Relaxed surfaces of CsSi4Pt4Pd2 (I4/mmm)

Miller indices refer to the conventional cell with roughly a = 4.0 Å, c = 25.9 Å. A slab's termination, or an adsorbate's site, needn't be the most stable one. Unless it was free, the lattice is the bulk crystal's, which may come from another functional.

A (001) slab (2 Cs, 4 Pd, 8 Pt and 8 Si atoms), relaxed in r2SCAN:
22
Lattice="5.5913 0 0 0 5.5913 0 0 0 30.0722" pbc="T T F"
Cs 0 0 8.494
Si 2.796 0 10.655
Si 0 2.796 10.651
Pt 1.398 1.399 12.072
Pt 4.194 1.399 12.072
Pt 1.398 4.193 12.072
Pt 4.194 4.193 12.072
Si 0 0 13.535
Si 2.796 2.796 13.538
Pd 1.397 1.398 15.036
Pd 4.194 1.398 15.036
Pd 1.397 4.193 15.036
Pd 4.194 4.193 15.036
Si 2.796 0 16.534
Si 0 2.796 16.538
Pt 1.398 1.397 18.001
Pt 4.194 1.397 18.001
Pt 1.398 4.194 18.001
Pt 4.194 4.194 18.001
Si 0 0 19.421
Si 2.796 2.796 19.417
Cs 0 2.796 21.579

A (001) slab (1 Cs, 2 Pd, 4 Pt and 4 Si atoms), relaxed in r2SCAN with the first 5 atoms held:
11
Lattice="3.9536 0 0 0 3.9536 0 0 0 27.6066" pbc="T T F"
Pt 1.977 0 12.066
Pt 0 1.977 12.066
Si 0 0 13.535
Pd 1.977 0 15.036
Pd 0 1.977 15.036
Cs 0 0 8.559
Si 1.977 1.977 10.66
Si 1.977 1.977 16.549
Pt 1.977 0 18.019
Pt 0 1.977 18.019
Si 0 0 19.428
